Relaxed structures from a DFT study of the aqueous oxidation of the Si-H bond of Si(GeH3)2(OH)-H (a cluster model of SiGe) by HO2⁻; 3 further explicit waters, multistep oxidation

They can include metastable forms and fragments. Learned potentials proposed many of the starting structures.

The reactants' complex (2 Ge, 15 H, 6 O and 1 Si atoms, charge -1, singlet), relaxed in B3LYP-D4 in a continuum of water:
24
pbc="F F F"
O 0.882 -0.613 0.196
Si 0.672 -0.175 -1.349
Ge -1.659 -0.077 -1.928
Ge 1.644 1.966 -1.845
H 1.304 -1.143 -2.303
O -0.436 1.958 1.57
O 0.739 1.232 2
O -2.364 0.233 2.336
O -1.126 -1.935 1.286
O 3.045 -1.985 0.906
H 0.828 0.513 1.283
H -1.879 0.31 -3.411
H -2.424 0.963 -1.077
H -2.375 -1.435 -1.711
H 0.927 3.129 -1.12
H 1.581 2.281 -3.36
H 3.136 2.041 -1.437
H -1.179 1.376 1.892
H -2.404 0.115 3.297
H -1.962 -0.607 1.986
H -1.653 -2.28 0.55
H -0.347 -1.47 0.85
H 2.227 -1.481 0.625
H 2.822 -2.916 0.764

The products' complex (2 Ge, 15 H, 6 O and 1 Si atoms, charge -1, singlet), relaxed in B3LYP-D4 in a continuum of water:
24
pbc="F F F"
O -0.153 0.363 -1.277
Si -1.17 0.209 -0.051
Ge -0.62 1.743 1.739
Ge -3.459 0.608 -0.68
H -0.326 -1.784 0.66
O -1.205 -1.324 0.612
O 1.075 -1.782 -2.185
O 1.265 -2.502 0.494
O 2.222 1.313 -0.727
O 2.785 -0.345 1.359
H 0.556 -0.969 -1.891
H 0.596 1.295 2.593
H -1.789 1.913 2.746
H -0.285 3.172 1.241
H -4.464 0.366 0.474
H -3.683 2.07 -1.143
H -3.918 -0.294 -1.855
H 1.845 -1.78 0.838
H 0.444 -2.321 -2.685
H 1.281 -2.375 -0.484
H 1.304 0.966 -0.976
H 2.781 1.132 -1.497
H 2.292 0.05 2.095
H 2.626 0.277 0.6

An intermediate (2 Ge, 15 H, 6 O and 1 Si atoms, charge -1, singlet), relaxed in B3LYP-D4 in a continuum of water:
24
pbc="F F F"
O 1.382 -0.99 -0.052
Si 0.907 0.153 -1.199
Ge 3.362 0.818 -1.414
Ge 0.338 2.433 -0.603
H 0.887 -0.273 -2.633
O -0.887 -0.17 -1.018
O -1.3 -1.529 -1.391
O -0.675 -2.542 1.058
O -2.648 0.605 0.868
O -2.165 -1.17 2.851
H 0.672 -1.514 0.377
H 4.337 -0.379 -1.707
H 3.706 1.797 -2.593
H 4.083 1.516 -0.206
H -1.148 2.875 -0.498
H 0.998 3.41 -1.613
H 0.978 2.78 0.768
H -1.226 -2.141 1.781
H -1.181 -2.019 -0.54
H -0.572 -3.481 1.271
H -2.462 1.538 1.052
H -1.982 0.349 0.174
H -3.006 -1.594 3.082
H -2.399 -0.471 2.185
